Relaxed surfaces of Cu2ZnSiS4 (Pmn21)

Miller indices refer to the conventional cell with roughly a = 7.5 Å, b = 6.4 Å, c = 6.2 Å. A slab's termination, or an adsorbate's site, needn't be the most stable one. Unless it was free, the lattice is the bulk crystal's, which may come from another functional.

A (010) slab with CO added as an adsorbate (1 C, 8 Cu, 1 O, 16 S, 4 Si and 4 Zn atoms), relaxed in r2SCAN with the first 16 atoms held:
34
Lattice="6.1153 0 0 0 7.3125 0 0 0 24.8322" pbc="T T F"
S 3.785 1.733 5.733
S 3.785 5.58 5.733
Cu 5.885 1.82 6.37
Cu 5.885 5.492 6.37
S 0.976 0 6.753
Si 3.147 0 6.812
Zn 3.183 3.656 6.936
S 0.802 3.656 7.075
Zn 0.038 0 8.912
S 3.807 0 8.863
Si 0.052 3.656 9.089
S 4.024 3.656 9.113
Cu 3.049 1.809 10.047
Cu 3.049 5.504 10.047
S 0.777 1.912 10.115
S 0.777 5.4 10.115
S 3.833 1.735 12.227
S 3.833 5.571 12.216
Cu 6.104 1.844 12.283
Cu 6.103 5.467 12.279
S 0.963 7.309 13.217
Si 3.105 7.303 13.257
Zn 3.093 3.663 13.403
S 0.751 3.66 13.454
S 3.841 7.305 15.275
Zn 0.11 0.012 15.384
Si 0.105 3.679 15.505
S 4.04 3.742 15.544
Cu 2.865 1.897 15.913
S 0.752 1.941 16.569
S 0.77 5.404 16.567
Cu 3.086 5.549 16.639
C 3.674 5.776 18.357
O 4.01 5.88 19.435

A (010) slab (8 Cu, 16 S, 4 Si and 4 Zn atoms), relaxed in HSE06+D4 with the first 16 atoms held:
32
Lattice="6.1153 0 0 0 7.3125 0 0 0 24.8322" pbc="T T F"
S 3.785 1.733 5.733
S 3.785 5.58 5.733
Cu 5.885 1.82 6.37
Cu 5.885 5.492 6.37
S 0.976 0 6.753
Si 3.147 0 6.812
Zn 3.183 3.656 6.936
S 0.802 3.656 7.075
Zn 0.038 0 8.912
S 3.807 0 8.863
Si 0.052 3.656 9.089
S 4.024 3.656 9.113
Cu 3.049 1.809 10.047
Cu 3.049 5.504 10.047
S 0.777 1.912 10.115
S 0.777 5.4 10.115
S 3.832 1.736 12.22
S 3.832 5.576 12.22
Cu 6.11 1.846 12.288
Cu 6.11 5.467 12.288
S 0.992 0 13.213
Si 3.119 0 13.23
Zn 3.102 3.656 13.398
S 0.763 3.656 13.469
S 3.868 0 15.224
Zn 0.125 0 15.373
Si 0.091 3.656 15.497
S 4.052 3.656 15.542
Cu 2.832 1.837 15.966
Cu 2.832 5.476 15.966
S 0.708 1.931 16.576
S 0.708 5.381 16.576

A (010) slab with CO added as an adsorbate (1 C, 8 Cu, 1 O, 16 S, 4 Si and 4 Zn atoms), relaxed in HSE06+D4 with the first 16 atoms held:
34
Lattice="6.1153 0 0 0 7.3125 0 0 0 24.8322" pbc="T T F"
S 3.785 1.733 5.733
S 3.785 5.58 5.733
Cu 5.885 1.82 6.37
Cu 5.885 5.492 6.37
S 0.976 0 6.753
Si 3.147 0 6.812
Zn 3.183 3.656 6.936
S 0.802 3.656 7.075
Zn 0.038 0 8.912
S 3.807 0 8.863
Si 0.052 3.656 9.089
S 4.024 3.656 9.113
Cu 3.049 1.809 10.047
Cu 3.049 5.504 10.047
S 0.777 1.912 10.115
S 0.777 5.4 10.115
S 3.828 1.729 12.23
S 3.832 5.581 12.215
Cu 6.105 1.842 12.284
Cu 6.107 5.469 12.281
S 0.987 7.31 13.209
Si 3.112 7.303 13.241
Zn 3.098 3.668 13.379
S 0.764 3.658 13.455
S 3.848 7.303 15.238
Zn 0.111 0.012 15.359
Si 0.102 3.675 15.482
S 4.057 3.739 15.505
Cu 2.866 1.894 15.913
S 0.752 5.396 16.542
S 0.73 1.947 16.552
Cu 3.071 5.538 16.584
C 3.714 5.791 18.318
O 4.075 5.909 19.377
